Relaxed structures: I4/mcm Nb5Ge3(110) on Pca21 ZrO2(110)

2 cells of Nb5Ge3(110) on 2 of ZrO2(110), with [001] along [001]; the film is strained by +1.7% and −0.7% in the plane and −0.1% along its normal. The learned potential PET-MAD placed the film on the substrate, for up to three pairs of terminations. DFT then relaxed up to 6 Å on each side of the interface, with the rest of the substrate held and the rest of the film rigid, and the same atoms of each slab alone.

The interface (24 Ge, 40 Nb, 80 O and 40 Zr atoms), relaxed in r2SCAN+rVV10:
184
Lattice="5.0854 0 0 0 14.6202 0 0 0 46.08" pbc="T T F"
O 3.441 0.464 7.096
O 1.215 3.359 7.063
O 3.441 7.774 7.096
O 1.215 10.669 7.063
O 3.852 3.262 7.27
O 3.852 10.572 7.27
Zr 5.019 1.582 7.544
Zr 0.037 4.946 7.512
Zr 5.019 8.892 7.544
Zr 0.037 12.256 7.512
O 0.856 6.869 7.605
O 0.856 14.179 7.605
O 3.312 5.369 8.425
O 3.312 12.679 8.425
Zr 2.553 3.383 8.848
Zr 2.553 10.693 8.848
Zr 2.57 7.21 8.861
Zr 2.57 14.52 8.861
O 1.28 1.692 9.173
O 1.28 9.002 9.173
O 3.845 1.618 9.293
O 0.772 4.556 9.285
O 3.845 8.928 9.293
O 0.772 11.866 9.285
O 3.262 3.972 10.714
O 1.264 6.861 10.666
O 3.262 11.282 10.714
O 1.264 14.171 10.666
O 3.811 6.755 10.829
O 3.811 14.065 10.829
Zr 0.03 1.262 10.98
Zr 0.03 8.573 10.98
Zr 5.068 5.088 11.124
Zr 5.068 12.398 11.124
O 0.712 3.098 11.58
O 0.712 10.408 11.58
O 3.252 1.59 12.031
O 3.252 8.9 12.031
Zr 2.551 6.93 12.544
Zr 2.551 14.24 12.544
Zr 2.551 3.395 12.669
Zr 2.551 10.706 12.669
O 1.272 5.247 12.795
O 1.272 12.557 12.795
O 0.709 0.696 12.89
O 3.814 5.114 12.923
O 0.709 8.007 12.89
O 3.814 12.424 12.923
O 1.272 3.077 14.34
O 1.272 10.387 14.34
O 3.252 0.184 14.373
O 3.252 7.495 14.373
O 3.814 2.944 14.468
O 3.814 10.254 14.468
Zr 0.008 4.796 14.594
Zr 0.008 12.106 14.594
Zr 0.008 1.261 14.719
Zr 0.008 8.571 14.719
O 0.709 6.601 15.231
O 0.709 13.911 15.231
O 3.252 5.098 15.684
O 3.252 12.409 15.684
Zr 2.551 3.129 16.196
Zr 2.551 10.439 16.196
Zr 2.551 6.904 16.321
Zr 2.551 14.214 16.321
O 1.272 1.446 16.447
O 1.272 8.756 16.447
O 0.709 4.205 16.542
O 0.709 11.515 16.542
O 3.814 1.312 16.575
O 3.814 8.623 16.575
O 3.252 3.693 18.025
O 1.272 6.585 17.992
O 3.252 11.003 18.025
O 1.272 13.895 17.992
O 3.814 6.452 18.12
O 3.814 13.762 18.12
Zr 0.008 0.994 18.246
Zr 0.008 8.304 18.246
Zr 0.008 4.769 18.372
Zr 0.008 12.079 18.372
O 0.709 2.799 18.884
O 0.709 10.109 18.884
O 3.294 8.623 19.318
O 3.294 1.279 19.394
Zr 2.566 6.628 19.84
Zr 2.538 13.951 19.832
Zr 2.552 3.112 20.007
Zr 2.495 10.364 19.974
O 1.283 4.992 20.052
O 1.226 12.261 20.081
O 0.789 0.418 20.214
O 3.83 4.811 20.233
O 0.853 7.877 20.209
O 3.753 12.068 20.195
O 1.255 2.894 21.607
O 3.396 7.196 21.617
O 3.842 9.965 21.723
O 3.462 14.204 21.654
O 3.804 2.614 21.791
Zr 4.942 11.901 21.837
Zr 0.028 4.507 21.922
Zr 5.074 1.009 22.023
O 1.289 10.316 21.951
Zr 0.082 8.294 22.06
O 0.818 6.326 22.431
O 0.784 13.458 22.572
O 3.346 4.769 23.008
O 1.433 1.167 23.371
Zr 2.62 6.607 23.519
O 3.455 12.002 23.478
Zr 2.519 13.995 23.542
Zr 2.719 9.964 23.574
Zr 2.579 2.867 23.658
O 1.361 8.405 23.764
O 3.866 1.001 23.9
O 0.841 4.021 23.903
O 3.949 8.306 23.852
O 2.398 10.392 25.528
Nb 0.458 7.698 25.686
Nb 0.68 4.719 25.778
Nb 3.737 0.629 25.913
Nb 3.633 12.143 25.858
Ge 1.039 13.628 25.939
Ge 3.277 6.154 26.061
Nb 3.302 3.598 26.915
Nb 3.341 8.854 26.906
Nb 0.894 11.062 26.887
Nb 0.998 1.54 27.001
Ge 0.783 8.672 28.233
Ge 0.796 3.894 28.342
Nb 4.796 13.591 28.345
Ge 3.512 1.359 28.429
Nb 2.061 6.279 28.407
Nb 4.612 6.278 28.366
Ge 3.518 11.207 28.372
Nb 2.254 13.589 28.365
Nb 3.383 8.866 29.713
Nb 0.933 10.983 29.744
Nb 0.935 1.562 29.771
Nb 3.388 3.707 29.772
Ge 3.396 6.29 30.741
Ge 0.935 13.581 30.722
Nb 3.465 0.443 30.924
Nb 0.873 4.788 30.897
Nb 0.863 7.769 30.854
Nb 3.464 12.094 30.902
Ge 2.163 2.621 31.925
Ge 4.706 2.619 31.925
Ge 2.164 9.929 31.925
Ge 4.706 9.931 31.925
Nb 0.892 0.444 32.966
Nb 3.436 4.795 32.965
Nb 3.435 7.754 32.966
Nb 0.893 12.105 32.965
Ge 0.893 6.275 33.138
Ge 3.436 13.585 33.138
Nb 3.433 1.542 34.054
Nb 0.89 3.7 34.054
Nb 0.891 8.853 34.054
Nb 3.433 11.01 34.054
Ge 0.89 1.386 35.502
Ge 3.432 3.855 35.504
Nb 2.158 6.275 35.526
Nb 4.708 6.274 35.525
Ge 3.433 8.696 35.502
Ge 0.889 11.165 35.504
Nb 2.166 13.585 35.525
Nb 4.7 13.585 35.526
Nb 3.439 1.515 36.911
Nb 0.892 3.72 36.91
Nb 0.896 8.825 36.911
Nb 3.434 11.031 36.91
Nb 0.898 0.466 38.011
Nb 3.439 4.775 38.011
Ge 0.893 6.273 37.952
Nb 3.44 7.776 38.011
Nb 0.896 12.085 38.011
Ge 3.436 13.583 37.952
Ge 2.166 2.622 39.047
Ge 4.709 9.932 39.047
Ge 4.706 2.62 39.051
Ge 2.163 9.931 39.051

The strained slab of I4/mcm Nb5Ge3(110) alone (24 Ge and 40 Nb atoms), relaxed in r2SCAN+rVV10:
64
Lattice="5.0854 0 0 0 14.6202 0 0 0 26.88" pbc="T T F"
Ge 3.424 6.262 6.826
Ge 0.88 13.566 6.826
Nb 3.42 0.316 6.918
Nb 0.88 4.893 6.917
Nb 0.879 7.638 6.917
Nb 3.421 12.193 6.917
Nb 0.881 1.472 7.95
Nb 3.424 3.736 7.95
Nb 3.425 8.788 7.953
Nb 0.881 11.04 7.952
Ge 3.422 1.353 9.32
Ge 0.88 3.855 9.319
Nb 2.153 6.257 9.327
Nb 4.692 6.257 9.328
Ge 0.88 8.66 9.321
Ge 3.423 11.169 9.321
Nb 2.149 13.571 9.328
Nb 4.695 13.571 9.327
Nb 0.88 1.526 10.731
Nb 3.422 3.683 10.731
Nb 3.422 8.836 10.733
Nb 0.88 10.993 10.732
Ge 3.422 6.259 11.7
Ge 0.879 13.57 11.7
Nb 3.422 0.436 11.872
Nb 0.88 4.772 11.872
Nb 0.88 7.746 11.873
Nb 3.422 12.083 11.873
Ge 2.151 2.605 12.899
Ge 4.694 2.603 12.899
Ge 2.151 9.914 12.899
Ge 4.694 9.915 12.899
Nb 0.88 0.428 13.94
Nb 3.424 4.779 13.939
Nb 3.422 7.738 13.94
Nb 0.881 12.089 13.939
Ge 0.88 6.259 14.112
Ge 3.423 13.569 14.112
Nb 3.421 1.527 15.028
Nb 0.877 3.684 15.028
Nb 0.878 8.837 15.028
Nb 3.42 10.994 15.028
Ge 0.877 1.37 16.476
Ge 3.419 3.839 16.478
Nb 2.145 6.259 16.5
Nb 4.696 6.259 16.499
Ge 3.42 8.68 16.476
Ge 0.877 11.149 16.478
Nb 2.153 13.569 16.499
Nb 4.688 13.569 16.5
Nb 3.426 1.499 17.885
Nb 0.879 3.705 17.884
Nb 0.884 8.809 17.885
Nb 3.422 11.015 17.884
Ge 0.881 6.257 18.926
Ge 3.424 13.567 18.926
Nb 0.885 0.45 18.985
Nb 3.426 4.76 18.985
Nb 3.428 7.76 18.985
Nb 0.883 12.07 18.985
Ge 2.154 2.607 20.021
Ge 4.694 2.605 20.025
Ge 2.151 9.915 20.025
Ge 4.696 9.917 20.021

The interface (24 Ge, 40 Nb, 80 O and 40 Zr atoms), relaxed in r2SCAN+rVV10:
184
Lattice="5.0854 0 0 0 14.6202 0 0 0 46.08" pbc="T T F"
O 2.822 5.507 6.723
O 2.822 12.817 6.723
Zr 2.353 3.627 7.49
Zr 2.353 10.938 7.49
O 3.853 1.582 7.593
O 1.371 1.667 7.611
O 3.853 8.893 7.593
O 1.371 8.977 7.611
Zr 2.623 7.285 7.654
Zr 2.623 14.595 7.654
O 0.573 4.38 7.754
O 0.573 11.69 7.754
O 1.244 6.842 9.111
O 1.244 14.152 9.111
Zr 0.017 1.344 9.228
O 3.165 4.057 9.194
Zr 0.017 8.654 9.228
O 3.165 11.367 9.194
O 3.82 6.774 9.287
O 3.82 14.084 9.287
Zr 0.008 5.056 9.549
Zr 0.008 12.366 9.549
O 0.665 3.089 10.072
O 0.665 10.399 10.072
O 3.212 1.618 10.437
O 3.212 8.928 10.437
Zr 2.52 6.98 11.026
Zr 2.52 14.29 11.026
Zr 2.534 3.383 11.155
Zr 2.534 10.694 11.155
O 0.701 0.701 11.332
O 1.275 5.254 11.263
O 0.701 8.011 11.332
O 1.275 12.564 11.263
O 3.812 5.104 11.378
O 3.812 12.414 11.378
O 3.252 0.184 12.827
O 1.272 3.077 12.794
O 3.252 7.495 12.827
O 1.272 10.387 12.794
O 3.814 2.944 12.922
O 3.814 10.254 12.922
Zr 0.008 4.796 13.049
Zr 0.008 12.106 13.049
Zr 0.008 1.261 13.174
Zr 0.008 8.571 13.174
O 0.709 6.601 13.686
O 0.709 13.911 13.686
O 3.252 5.098 14.138
O 3.252 12.409 14.138
Zr 2.551 3.129 14.65
Zr 2.551 10.439 14.65
Zr 2.551 6.904 14.775
Zr 2.551 14.214 14.775
O 1.272 1.446 14.901
O 1.272 8.756 14.901
O 3.814 1.312 15.029
O 0.709 4.205 14.996
O 3.814 8.623 15.029
O 0.709 11.515 14.996
O 1.272 6.585 16.446
O 1.272 13.895 16.446
O 3.252 3.693 16.479
O 3.252 11.003 16.479
O 3.814 6.452 16.574
O 3.814 13.762 16.574
Zr 0.008 0.994 16.701
Zr 0.008 8.304 16.701
Zr 0.008 4.769 16.826
Zr 0.008 12.079 16.826
O 0.709 2.799 17.338
O 0.709 10.109 17.338
O 3.252 1.297 17.79
O 3.252 8.607 17.79
Zr 2.551 6.637 18.302
Zr 2.551 13.947 18.302
Zr 2.551 3.102 18.427
Zr 2.551 10.412 18.427
O 0.709 0.403 18.648
O 1.272 4.954 18.553
O 0.709 7.713 18.648
O 1.272 12.264 18.553
O 3.814 4.821 18.681
O 3.814 12.131 18.681
O 1.284 2.784 20.134
O 3.249 7.081 20.126
O 1.256 10.138 20.068
O 3.225 14.466 20.129
O 3.805 9.971 20.238
O 3.802 2.738 20.312
Zr 0.054 4.5 20.349
Zr 0.037 11.82 20.315
Zr 5.024 8.242 20.44
Zr 5.062 0.975 20.472
O 0.759 6.29 20.887
O 0.683 13.71 20.953
O 3.499 12.116 21.574
O 3.579 4.842 21.892
Zr 2.556 10.123 21.982
Zr 2.624 2.835 22.086
O 1.203 8.552 22.061
Zr 2.463 13.823 22.103
O 3.677 0.963 22.237
Zr 2.39 6.635 22.189
O 1.111 11.609 22.214
O 1.155 1.252 22.326
O 1.035 4.084 22.347
O 3.746 8.178 22.262
O 3.824 10.265 23.518
O 0.92 6.608 23.594
O 3.805 13.589 23.677
Zr 4.829 4.881 23.779
Zr 5.006 11.88 23.843
Zr 4.893 0.692 23.901
O 3.803 2.939 23.881
Zr 4.94 8.382 23.993
O 1.214 13.755 24.049
O 3.515 6.453 24.139
O 1.157 9.96 24.277
O 4.867 1.334 25.83
Nb 3.598 3.06 26.128
Nb 1.492 13.292 26.143
Ge 1.117 4.605 26.199
Nb 3.541 6.197 26.188
Nb 1.424 10.418 26.186
Ge 3.889 11.856 26.394
Nb 1.27 2.025 27.212
Nb 3.831 14.49 27.221
Nb 1.149 7.153 27.297
Nb 3.905 9.259 27.267
Nb 2.43 4.579 28.638
Ge 1.314 14.294 28.633
Ge 3.719 2.202 28.695
Nb 4.979 4.58 28.652
Ge 3.711 6.971 28.718
Ge 1.312 9.502 28.693
Nb 0.046 11.896 28.748
Nb 2.581 11.9 28.731
Nb 1.197 1.987 30.074
Nb 1.199 7.175 30.088
Nb 3.813 9.317 30.096
Nb 3.816 14.481 30.071
Ge 1.198 4.582 31.03
Ge 3.811 11.902 31.084
Nb 3.75 3.095 31.229
Nb 3.748 6.068 31.238
Nb 1.253 10.406 31.237
Nb 1.255 13.388 31.212
Ge 2.503 0.93 32.257
Ge 5.046 0.931 32.256
Ge 2.503 8.241 32.256
Ge 5.046 8.24 32.257
Nb 1.233 3.105 33.297
Nb 1.232 6.065 33.297
Nb 3.776 10.415 33.297
Nb 3.774 13.375 33.297
Ge 3.775 4.585 33.47
Ge 1.233 11.895 33.47
Nb 3.772 2.01 34.385
Nb 3.773 7.163 34.386
Nb 1.23 9.32 34.385
Nb 1.23 14.473 34.386
Ge 1.229 2.165 35.836
Ge 1.23 7.006 35.834
Ge 3.772 9.475 35.836
Ge 3.772 14.316 35.834
Nb 2.505 4.585 35.857
Nb 5.04 4.586 35.858
Nb 2.498 11.896 35.858
Nb 5.048 11.895 35.857
Nb 3.774 2.031 37.242
Nb 3.779 7.135 37.243
Nb 1.231 9.341 37.242
Nb 1.236 14.445 37.243
Nb 1.236 3.086 38.343
Ge 3.776 4.583 38.283
Nb 1.237 6.086 38.343
Nb 3.778 10.396 38.343
Ge 1.233 11.893 38.283
Nb 3.78 13.396 38.343
Ge 2.503 0.931 39.383
Ge 5.048 0.933 39.379
Ge 2.506 8.243 39.379
Ge 5.046 8.241 39.383

The interface (24 Ge, 40 Nb, 80 O and 40 Zr atoms), relaxed in r2SCAN+rVV10:
184
Lattice="5.0854 0 0 0 14.6202 0 0 0 46.08" pbc="T T F"
O 3.441 0.464 6.944
O 1.215 3.359 6.912
O 3.441 7.774 6.944
O 1.215 10.669 6.912
O 3.852 3.262 7.119
O 3.852 10.572 7.119
Zr 5.019 1.582 7.393
Zr 0.037 4.946 7.36
Zr 5.019 8.892 7.393
Zr 0.037 12.256 7.36
O 0.856 6.869 7.454
O 0.856 14.179 7.454
O 3.312 5.369 8.274
O 3.312 12.679 8.274
Zr 2.553 3.383 8.697
Zr 2.57 7.21 8.709
Zr 2.553 10.693 8.697
Zr 2.57 14.52 8.709
O 1.28 1.692 9.021
O 1.28 9.002 9.021
O 3.845 1.618 9.142
O 0.772 4.556 9.134
O 3.845 8.928 9.142
O 0.772 11.866 9.134
O 1.264 6.861 10.514
O 1.264 14.171 10.514
O 3.262 3.972 10.563
O 3.262 11.282 10.563
O 3.811 6.755 10.678
O 3.811 14.065 10.678
Zr 0.03 1.262 10.829
Zr 0.03 8.573 10.829
Zr 5.068 5.088 10.973
Zr 5.068 12.398 10.973
O 0.712 3.098 11.429
O 0.712 10.408 11.429
O 3.252 1.59 11.88
O 3.252 8.9 11.88
Zr 2.551 6.93 12.392
Zr 2.551 14.24 12.392
Zr 2.551 3.395 12.517
Zr 2.551 10.706 12.517
O 1.272 5.247 12.643
O 1.272 12.557 12.643
O 0.709 0.696 12.739
O 0.709 8.007 12.739
O 3.814 5.114 12.771
O 3.814 12.424 12.771
O 3.252 0.184 14.222
O 1.272 3.077 14.189
O 3.252 7.495 14.222
O 1.272 10.387 14.189
O 3.814 2.944 14.316
O 3.814 10.254 14.316
Zr 0.008 4.796 14.443
Zr 0.008 12.106 14.443
Zr 0.008 1.261 14.568
Zr 0.008 8.571 14.568
O 0.709 6.601 15.08
O 0.709 13.911 15.08
O 3.252 5.098 15.532
O 3.252 12.409 15.532
Zr 2.551 3.129 16.044
Zr 2.551 10.439 16.044
Zr 2.551 6.904 16.169
Zr 2.551 14.214 16.169
O 1.272 1.446 16.296
O 1.272 8.756 16.296
O 3.814 1.312 16.423
O 0.709 4.205 16.391
O 3.814 8.623 16.423
O 0.709 11.515 16.391
O 1.272 6.585 17.841
O 1.272 13.895 17.841
O 3.252 3.693 17.874
O 3.252 11.003 17.874
O 3.814 6.452 17.969
O 3.814 13.762 17.969
Zr 0.008 0.994 18.095
Zr 0.008 8.304 18.095
Zr 0.008 4.769 18.22
Zr 0.008 12.079 18.22
O 0.709 2.799 18.732
O 0.709 10.109 18.732
O 3.244 1.306 19.118
O 3.288 8.599 19.237
Zr 2.518 13.931 19.624
Zr 2.567 6.64 19.724
Zr 2.57 3.094 19.786
O 1.302 4.945 19.911
Zr 2.509 10.415 19.851
O 1.245 12.284 19.931
O 0.771 0.463 20.043
O 3.844 4.845 20.09
O 0.774 7.755 20.075
O 3.796 12.076 20.068
O 3.41 14.458 21.351
O 3.891 2.682 21.482
O 1.175 10.214 21.531
O 1.345 2.826 21.594
O 3.361 7.087 21.599
Zr 0.037 4.529 21.748
O 3.71 9.91 21.656
Zr 4.957 11.826 21.81
Zr 0.052 1.029 21.926
Zr 5.055 8.302 21.866
O 0.868 6.22 22.349
O 0.663 13.632 22.38
O 3.06 12.079 22.762
O 3.507 4.773 23.029
Zr 2.533 14.055 23.143
Zr 2.695 2.811 23.284
O 1.352 8.413 23.309
Zr 2.373 10.164 23.394
O 3.813 1.075 23.486
Zr 2.561 6.654 23.527
O 1.33 1.127 23.728
O 0.382 11.167 23.846
O 3.757 8.458 23.894
O 1.126 3.903 23.972
Ge 0.233 6.221 25.27
Ge 3.032 13.366 25.546
Nb 4.687 11.347 25.73
Nb 1.497 0.978 25.947
Nb 4.157 8.435 25.936
Nb 1.402 3.953 25.957
Ge 3.952 2.537 26.126
Ge 1.757 9.745 26.219
Nb 3.989 5.093 27.128
Nb 1.722 7.22 27.128
Nb 4.308 0.044 27.28
Nb 1.566 12.321 27.267
Ge 1.509 4.914 28.546
Ge 4.206 7.429 28.525
Ge 4.177 12.191 28.526
Ge 1.668 0.14 28.56
Nb 0.292 2.508 28.554
Nb 2.84 2.558 28.589
Nb 0.393 9.809 28.573
Nb 2.933 9.81 28.609
Nb 4.128 5.12 29.992
Nb 1.623 7.241 29.986
Nb 1.627 12.419 30.016
Nb 4.137 14.537 30.005
Ge 4.152 2.518 30.943
Ge 1.609 9.828 30.943
Nb 1.607 1.038 31.115
Nb 1.61 3.998 31.116
Nb 4.15 8.348 31.115
Nb 4.152 11.308 31.116
Ge 0.337 6.174 32.156
Ge 2.88 6.173 32.156
Ge 0.337 13.483 32.156
Ge 2.88 13.484 32.156
Nb 4.151 1.039 33.196
Nb 4.152 3.998 33.196
Nb 1.608 8.349 33.196
Nb 1.61 11.308 33.196
Ge 1.609 2.518 33.369
Ge 4.152 9.828 33.369
Nb 1.6 5.09 34.294
Nb 4.157 7.254 34.295
Nb 4.142 12.4 34.294
Nb 1.614 14.564 34.295
Ge 4.184 0.101 35.723
Ge 4.113 4.935 35.726
Ge 1.641 7.411 35.723
Ge 1.57 12.245 35.726
Nb 0.341 2.53 35.769
Nb 2.876 2.507 35.767
Nb 0.333 9.818 35.767
Nb 2.883 9.84 35.769
Nb 1.532 5.085 37.134
Nb 4.233 7.264 37.132
Nb 4.075 12.395 37.134
Nb 1.69 14.574 37.132
Nb 4.154 1.031 38.211
Ge 1.617 2.518 38.188
Nb 4.164 4.003 38.214
Nb 1.611 8.341 38.211
Ge 4.159 9.828 38.188
Nb 1.621 11.313 38.214
Ge 2.883 6.17 39.148
Ge 0.34 13.48 39.148

The strained slab of I4/mcm Nb5Ge3(110) alone (24 Ge and 40 Nb atoms), relaxed in r2SCAN+rVV10:
64
Lattice="5.0854 0 0 0 14.6202 0 0 0 28" pbc="T T F"
Ge 0.346 6.19 7.018
Ge 2.889 13.5 7.018
Nb 1.625 1.034 7.943
Ge 4.161 2.535 7.908
Nb 1.611 4.037 7.943
Nb 4.168 8.344 7.943
Ge 1.619 9.845 7.908
Nb 4.154 11.347 7.943
Nb 4.072 5.098 9.012
Nb 1.708 7.281 9.011
Nb 1.529 12.408 9.012
Nb 4.25 14.591 9.012
Ge 1.66 0.132 10.417
Nb 0.348 2.52 10.41
Nb 2.888 2.549 10.41
Ge 1.576 4.938 10.417
Ge 4.202 7.442 10.417
Nb 2.891 9.831 10.41
Nb 0.345 9.859 10.409
Ge 4.119 12.248 10.417
Nb 4.166 5.126 11.848
Nb 1.613 7.254 11.848
Nb 1.623 12.436 11.848
Nb 4.155 14.564 11.848
Ge 4.161 2.535 12.787
Ge 1.618 9.845 12.787
Nb 1.616 1.055 12.959
Nb 1.619 4.015 12.96
Nb 4.159 8.365 12.959
Nb 4.162 11.325 12.96
Ge 0.346 6.19 14
Ge 2.889 6.189 13.999
Ge 0.346 13.499 13.999
Ge 2.889 13.5 14
Nb 4.16 1.055 15.04
Nb 4.162 4.015 15.04
Nb 1.617 8.366 15.04
Nb 1.619 11.325 15.04
Ge 1.618 2.535 15.213
Ge 4.161 9.845 15.213
Nb 1.609 5.106 16.138
Nb 4.166 7.271 16.139
Nb 4.151 12.417 16.138
Nb 1.623 14.581 16.139
Ge 4.193 0.117 17.567
Nb 0.35 2.546 17.612
Nb 2.885 2.524 17.61
Ge 4.122 4.952 17.57
Ge 1.651 7.427 17.567
Nb 0.342 9.834 17.61
Nb 2.893 9.856 17.612
Ge 1.579 12.262 17.57
Nb 1.541 5.101 18.977
Nb 4.242 7.281 18.976
Nb 4.084 12.411 18.977
Nb 1.699 14.591 18.976
Ge 1.626 2.534 20.032
Ge 4.168 9.844 20.032
Nb 4.163 1.047 20.055
Nb 4.173 4.019 20.057
Nb 1.621 8.357 20.055
Nb 1.631 11.329 20.057
Ge 2.892 6.187 20.991
Ge 0.349 13.497 20.991
